Relaxed structures from a DFT study of Al(acac)I2 adsorbed on Al/Sc-terminated Al3Sc(111)

They can include metastable forms and reference structures, such as a clean host or a free molecule. Learned potentials proposed many of the starting structures, and made any amorphous part.

A slab (Al85C5H7I2O2Sc28), relaxed in rev-vdW-DF2 with the first 56 atoms held:
129
Lattice="15.3199 0 0 -7.66 13.2674 0 0 0 25" pbc="T T F"
Sc 0 0 6
Al 7.66 0 6
Al 2.736 0.948 6
Al 10.396 0.948 6
Sc 5.471 1.895 6
Al 13.131 1.895 6
Al 0.547 2.843 6
Al 8.207 2.843 6
Al 3.283 3.791 6
Sc 10.943 3.791 6
Al -1.641 4.738 6
Al 6.019 4.738 6
Sc 1.094 5.686 6
Al 8.754 5.686 6
Al -3.83 6.634 6
Al 3.83 6.634 6
Al -1.094 7.581 6
Sc 6.566 7.581 6
Al 1.641 8.529 6
Al 9.301 8.529 6
Sc -3.283 9.477 6
Al 4.377 9.477 6
Al -0.547 10.424 6
Al 7.113 10.424 6
Al -5.471 11.372 6
Sc 2.189 11.372 6
Al -2.736 12.32 6
Al 4.924 12.32 6
Al 6.019 0.316 8.364
Al 13.678 0.316 8.364
Al 1.094 1.264 8.364
Sc 8.754 1.264 8.364
Al 3.83 2.211 8.364
Al 11.49 2.211 8.364
Sc -1.094 3.159 8.364
Al 6.566 3.159 8.364
Al 1.641 4.107 8.364
Al 9.301 4.107 8.364
Sc 4.377 5.054 8.364
Al 12.037 5.054 8.364
Al -0.547 6.002 8.364
Al 7.113 6.002 8.364
Al 2.189 6.95 8.364
Sc 9.848 6.95 8.364
Al -2.736 7.897 8.364
Al 4.924 7.897 8.364
Sc 0 8.845 8.364
Al 7.66 8.845 8.364
Al -4.924 9.793 8.364
Al 2.736 9.793 8.364
Al -2.189 10.74 8.364
Sc 5.471 10.74 8.364
Al 0.547 11.688 8.364
Al 8.207 11.688 8.364
Sc -4.377 12.636 8.364
Al 3.283 12.636 8.364
Sc 12.045 0.638 10.748
Al -0.564 1.587 10.737
Al 4.942 3.481 10.741
Al 12.558 3.46 10.735
Sc 7.657 4.422 10.715
Sc -2.197 6.336 10.668
Al -4.394 8.243 10.749
Sc 3.295 8.219 10.705
Al -1.653 9.189 10.745
Sc 8.747 10.122 10.728
Sc -1.083 12.005 10.745
Al 4.358 0.6 10.786
Al 7.161 1.574 10.778
Sc 2.187 2.539 10.758
Al 9.838 2.525 10.819
Al -0.028 4.398 10.848
Al 2.746 5.383 10.787
Al 10.374 5.357 10.765
Al 5.441 6.282 10.785
Al 0.546 7.273 10.828
Al 8.234 7.262 10.768
Al 6.006 9.192 10.771
Al 1.074 10.074 10.79
Al -3.836 11.083 10.805
Al 3.859 11.056 10.774
Al 6.535 11.971 10.764
Al -5.98 12.949 10.771
Al 1.639 12.982 10.783
Al 11.413 6.629 12.955
Sc 7.652 13.239 13.033
Sc 5.506 1.874 13.065
Al 3.477 3.811 13.1
Al -1.746 4.749 13.053
Al -1.087 7.637 13.106
Sc 6.549 7.588 13.058
Sc 2.194 11.374 13.07
Al 13.196 1.94 13.234
Al 0.549 2.707 13.215
Al 8.202 2.815 13.246
Sc 1.126 5.612 13.239
Al 8.717 5.738 13.227
Al 1.665 8.548 13.204
Al 9.235 8.496 13.184
Sc -3.308 9.445 13.195
Al 7.689 0.011 13.281
Al 2.749 0.911 13.252
Al 10.381 0.933 13.26
Sc 10.929 3.829 13.266
Al 6.05 4.741 13.287
Al 3.856 6.622 13.251
Al 4.388 9.494 13.255
Al -0.533 10.376 13.279
Al 7.081 10.428 13.289
Al -5.467 11.399 13.255
Al -2.75 12.308 13.296
Al 4.921 12.298 13.276
O -0.776 6.04 14.219
O 0.854 3.945 14.598
Al -3.231 5.987 15.388
C -1.179 5.981 15.676
C 0.235 3.837 15.838
H -0.957 8.146 15.961
H 0.43 1.71 16.065
I -4.063 8.445 16.165
C -0.666 4.73 16.291
H 0.508 7.182 16.342
I 10.783 3.962 16.402
C -0.596 7.197 16.387
C 0.678 2.638 16.612
H 1.772 2.647 16.741
H -1.053 4.544 17.297
H -0.892 7.177 17.446
H 0.197 2.6 17.597

A slab (Al85C5H7I2O2Sc28), relaxed in rev-vdW-DF2 with the first 56 atoms held:
129
Lattice="15.3199 0 0 -7.66 13.2674 0 0 0 25" pbc="T T F"
Sc 0 0 6
Al 7.66 0 6
Al 2.736 0.948 6
Al 10.396 0.948 6
Sc 5.471 1.895 6
Al 13.131 1.895 6
Al 0.547 2.843 6
Al 8.207 2.843 6
Al 3.283 3.791 6
Sc 10.943 3.791 6
Al -1.641 4.738 6
Al 6.019 4.738 6
Sc 1.094 5.686 6
Al 8.754 5.686 6
Al -3.83 6.634 6
Al 3.83 6.634 6
Al -1.094 7.581 6
Sc 6.566 7.581 6
Al 1.641 8.529 6
Al 9.301 8.529 6
Sc -3.283 9.477 6
Al 4.377 9.477 6
Al -0.547 10.424 6
Al 7.113 10.424 6
Al -5.471 11.372 6
Sc 2.189 11.372 6
Al -2.736 12.32 6
Al 4.924 12.32 6
Al 6.019 0.316 8.364
Al 13.678 0.316 8.364
Al 1.094 1.264 8.364
Sc 8.754 1.264 8.364
Al 3.83 2.211 8.364
Al 11.49 2.211 8.364
Sc -1.094 3.159 8.364
Al 6.566 3.159 8.364
Al 1.641 4.107 8.364
Al 9.301 4.107 8.364
Sc 4.377 5.054 8.364
Al 12.037 5.054 8.364
Al -0.547 6.002 8.364
Al 7.113 6.002 8.364
Al 2.189 6.95 8.364
Sc 9.848 6.95 8.364
Al -2.736 7.897 8.364
Al 4.924 7.897 8.364
Sc 0 8.845 8.364
Al 7.66 8.845 8.364
Al -4.924 9.793 8.364
Al 2.736 9.793 8.364
Al -2.189 10.74 8.364
Sc 5.471 10.74 8.364
Al 0.547 11.688 8.364
Al 8.207 11.688 8.364
Sc -4.377 12.636 8.364
Al 3.283 12.636 8.364
Sc 12.05 0.639 10.725
Sc 2.173 2.498 10.697
Sc 7.661 4.403 10.749
Al 2.706 5.365 10.729
Sc -2.198 6.326 10.727
Al 5.502 6.33 10.711
Sc 3.301 8.226 10.743
Sc 8.765 10.118 10.731
Sc -1.078 11.991 10.703
Al -6.021 12.93 10.709
Al 4.379 0.616 10.831
Al -0.565 1.611 10.759
Al 7.111 1.562 10.79
Al 9.865 2.51 10.754
Al 12.635 3.477 10.783
Al -0.006 4.432 10.816
Al 10.383 5.413 10.786
Al 0.539 7.286 10.813
Al 8.23 7.265 10.813
Al -4.399 8.196 10.784
Al -1.597 9.147 10.786
Al 6.033 9.195 10.775
Al 1.077 10.085 10.782
Al -3.829 11.094 10.784
Al 3.85 11.077 10.752
Al 6.535 11.975 10.77
Al 1.634 12.999 10.777
Al 4.895 3.526 10.858
Al 3.853 6.558 12.918
Sc 15.315 -0.001 13.022
Al 2.687 0.844 13.127
Al 8.363 2.765 13.104
Al 3.101 3.732 13.099
Sc 10.977 3.805 13.066
Sc -3.277 9.471 13.069
Sc 2.188 11.4 13.062
Al 7.688 0.015 13.244
Sc 5.498 1.955 13.248
Al 0.47 2.835 13.17
Al 6.141 4.843 13.186
Sc 6.538 7.632 13.178
Al 1.635 8.601 13.243
Al 4.361 9.612 13.169
Al 7.114 10.468 13.249
Al -2.715 12.287 13.204
Al 10.423 0.952 13.286
Al 13.146 1.921 13.282
Al -1.63 4.734 13.269
Sc 1.143 5.71 13.288
Al 8.788 5.734 13.275
Al 11.476 6.652 13.268
Al -1.078 7.617 13.279
Al 9.307 8.537 13.281
Al -0.541 10.414 13.263
Al -5.446 11.399 13.266
Al 4.94 12.325 13.281
O 3.559 2.135 14.335
O 5.798 3.632 14.543
Al 3.925 5.676 15.304
C 3.602 2.119 15.746
C 5.186 4.093 15.802
I 5.249 7.974 15.991
H 3.061 0.059 16.055
H 1.7 1.2 16.11
H 6.945 5.283 16.292
C 2.761 1.069 16.384
C 4.349 3.027 16.397
I 1.524 5.72 16.395
C 6.324 4.491 16.735
H 6.965 3.615 16.935
H 2.853 1.122 17.476
H 4.311 2.994 17.489
H 5.931 4.865 17.694

A slab (Al85C5H7I2O2Sc28), relaxed in rev-vdW-DF2 with the first 56 atoms held:
129
Lattice="15.3199 0 0 -7.66 13.2674 0 0 0 25" pbc="T T F"
Sc 0 0 6
Al 7.66 0 6
Al 2.736 0.948 6
Al 10.396 0.948 6
Sc 5.471 1.895 6
Al 13.131 1.895 6
Al 0.547 2.843 6
Al 8.207 2.843 6
Al 3.283 3.791 6
Sc 10.943 3.791 6
Al -1.641 4.738 6
Al 6.019 4.738 6
Sc 1.094 5.686 6
Al 8.754 5.686 6
Al -3.83 6.634 6
Al 3.83 6.634 6
Al -1.094 7.581 6
Sc 6.566 7.581 6
Al 1.641 8.529 6
Al 9.301 8.529 6
Sc -3.283 9.477 6
Al 4.377 9.477 6
Al -0.547 10.424 6
Al 7.113 10.424 6
Al -5.471 11.372 6
Sc 2.189 11.372 6
Al -2.736 12.32 6
Al 4.924 12.32 6
Al 6.019 0.316 8.364
Al 13.678 0.316 8.364
Al 1.094 1.264 8.364
Sc 8.754 1.264 8.364
Al 3.83 2.211 8.364
Al 11.49 2.211 8.364
Sc -1.094 3.159 8.364
Al 6.566 3.159 8.364
Al 1.641 4.107 8.364
Al 9.301 4.107 8.364
Sc 4.377 5.054 8.364
Al 12.037 5.054 8.364
Al -0.547 6.002 8.364
Al 7.113 6.002 8.364
Al 2.189 6.95 8.364
Sc 9.848 6.95 8.364
Al -2.736 7.897 8.364
Al 4.924 7.897 8.364
Sc 0 8.845 8.364
Al 7.66 8.845 8.364
Al -4.924 9.793 8.364
Al 2.736 9.793 8.364
Al -2.189 10.74 8.364
Sc 5.471 10.74 8.364
Al 0.547 11.688 8.364
Al 8.207 11.688 8.364
Sc -4.377 12.636 8.364
Al 3.283 12.636 8.364
Sc 12.052 0.629 10.723
Sc 2.176 2.51 10.708
Al 9.877 2.508 10.743
Sc 7.679 4.398 10.726
Al 2.694 5.363 10.69
Sc -2.198 6.327 10.728
Al 5.5 6.327 10.739
Sc 8.758 10.119 10.74
Sc -1.085 11.999 10.706
Al -6.014 12.934 10.721
Al 4.375 0.622 10.831
Al -0.563 1.61 10.761
Al 7.118 1.562 10.786
Al 4.902 3.514 10.845
Al 12.632 3.475 10.776
Al -0.023 4.423 10.795
Al 10.388 5.414 10.787
Al 0.521 7.288 10.778
Al 8.224 7.264 10.804
Al -4.403 8.198 10.788
Sc 3.278 8.198 10.769
Al -1.603 9.155 10.79
Al 6.017 9.187 10.791
Al 1.073 10.1 10.765
Al -3.833 11.1 10.787
Al 3.865 11.052 10.781
Al 6.538 11.973 10.77
Al 1.638 12.992 10.779
Sc 0.005 0.007 13.032
Al 3.916 6.535 12.984
Al 8.386 2.761 13.088
Al 3.147 3.813 13.09
Sc 10.991 3.802 13.062
Al 6.202 4.809 13.129
Sc -3.28 9.483 13.072
Sc 2.192 11.393 13.067
Al 7.698 0.013 13.237
Al 2.704 0.884 13.172
Sc 5.511 1.947 13.233
Al 0.493 2.868 13.17
Sc 1.119 5.734 13.173
Sc 6.554 7.61 13.212
Al 9.334 8.527 13.249
Al 1.583 8.63 13.179
Al 4.36 9.552 13.238
Al 7.092 10.472 13.244
Al -2.727 12.309 13.225
Al 10.435 0.943 13.287
Al 13.161 1.922 13.269
Al -1.613 4.747 13.28
Al 8.819 5.721 13.252
Al -3.837 6.659 13.278
Al -1.094 7.614 13.288
Al -0.551 10.43 13.269
Al -5.447 11.405 13.288
Al 4.947 12.313 13.282
O 3.604 2.3 14.328
O 5.99 3.581 14.501
Al 4.879 6.02 15.371
C 3.615 2.406 15.742
C 5.538 4.089 15.806
I 2.285 6.446 16.046
H 1.574 1.835 16.082
H 2.732 0.492 16.168
H 7.544 4.782 16.304
I 6.418 7.897 16.349
C 2.59 1.559 16.414
C 4.474 3.229 16.368
C 6.764 4.125 16.717
H 7.183 3.109 16.82
H 2.65 1.676 17.503
H 4.372 3.273 17.456
H 6.498 4.501 17.716

A slab (Al85C5H7I2O2Sc28), relaxed in rev-vdW-DF2 with the first 56 atoms held:
129
Lattice="15.3199 0 0 -7.66 13.2674 0 0 0 25" pbc="T T F"
Sc 0 0 6
Al 7.66 0 6
Al 2.736 0.948 6
Al 10.396 0.948 6
Sc 5.471 1.895 6
Al 13.131 1.895 6
Al 0.547 2.843 6
Al 8.207 2.843 6
Al 3.283 3.791 6
Sc 10.943 3.791 6
Al -1.641 4.738 6
Al 6.019 4.738 6
Sc 1.094 5.686 6
Al 8.754 5.686 6
Al -3.83 6.634 6
Al 3.83 6.634 6
Al -1.094 7.581 6
Sc 6.566 7.581 6
Al 1.641 8.529 6
Al 9.301 8.529 6
Sc -3.283 9.477 6
Al 4.377 9.477 6
Al -0.547 10.424 6
Al 7.113 10.424 6
Al -5.471 11.372 6
Sc 2.189 11.372 6
Al -2.736 12.32 6
Al 4.924 12.32 6
Al 6.019 0.316 8.364
Al 13.678 0.316 8.364
Al 1.094 1.264 8.364
Sc 8.754 1.264 8.364
Al 3.83 2.211 8.364
Al 11.49 2.211 8.364
Sc -1.094 3.159 8.364
Al 6.566 3.159 8.364
Al 1.641 4.107 8.364
Al 9.301 4.107 8.364
Sc 4.377 5.054 8.364
Al 12.037 5.054 8.364
Al -0.547 6.002 8.364
Al 7.113 6.002 8.364
Al 2.189 6.95 8.364
Sc 9.848 6.95 8.364
Al -2.736 7.897 8.364
Al 4.924 7.897 8.364
Sc 0 8.845 8.364
Al 7.66 8.845 8.364
Al -4.924 9.793 8.364
Al 2.736 9.793 8.364
Al -2.189 10.74 8.364
Sc 5.471 10.74 8.364
Al 0.547 11.688 8.364
Al 8.207 11.688 8.364
Sc -4.377 12.636 8.364
Al 3.283 12.636 8.364
Sc 12.038 0.621 10.727
Sc 2.188 2.541 10.723
Al 10.426 5.337 10.69
Sc -2.161 6.317 10.709
Al 0.568 7.276 10.719
Al 8.193 7.285 10.74
Sc 3.278 8.214 10.739
Sc 8.771 10.137 10.726
Sc -1.089 12.017 10.708
Al -6.01 12.987 10.741
Al 4.349 0.609 10.783
Al -0.565 1.619 10.77
Al 7.14 1.57 10.765
Al 9.845 2.494 10.779
Al 4.919 3.504 10.777
Al 12.603 3.456 10.795
Al -0.015 4.393 10.763
Sc 7.681 4.427 10.765
Al 2.786 5.362 10.773
Al 5.456 6.305 10.794
Al -4.394 8.176 10.845
Al -1.624 9.167 10.833
Al 6.019 9.172 10.8
Al 1.061 10.085 10.793
Al 3.865 11.045 10.787
Al -3.812 11.069 10.788
Al 6.536 11.977 10.788
Al 1.635 12.986 10.784
Sc 1.093 5.689 13.033
Al 8.801 5.807 12.992
Sc -0.024 0.04 13.06
Sc 5.46 1.89 13.065
Al 11.544 6.508 13.088
Al 9.161 8.648 13.126
Sc 2.188 11.375 13.07
Al -5.483 11.573 13.09
Al 8.158 2.75 13.181
Sc 10.895 3.79 13.172
Al -1.63 4.68 13.173
Al 5.972 4.692 13.236
Al 3.807 6.594 13.241
Al -1.016 7.593 13.173
Sc 6.557 7.56 13.215
Sc -3.339 9.489 13.235
Al -0.534 10.44 13.23
Al 7.063 10.467 13.244
Al -2.756 12.349 13.241
Al 7.664 0.001 13.269
Al 10.377 0.938 13.28
Al 2.728 0.987 13.285
Al 13.118 1.921 13.282
Al 0.522 2.861 13.269
Al 3.284 3.82 13.284
Al 1.614 8.54 13.29
Al 4.367 9.515 13.252
Al 4.914 12.304 13.279
O -2.695 7.659 14.328
O -4.997 9.091 14.501
Al 8.766 6.914 15.377
C -2.792 7.619 15.741
C 10.112 8.449 15.808
I 9.695 4.462 16.062
H -1.291 6.123 16.087
H -0.689 7.792 16.16
I 6.369 7.321 16.347
H 8.511 9.842 16.307
C -1.548 7.146 16.413
C -3.932 7.957 16.369
C 9.471 9.496 16.718
H -5.178 10.367 16.817
H -1.676 7.148 17.503
H -3.917 7.848 17.457
H 9.283 9.081 17.719
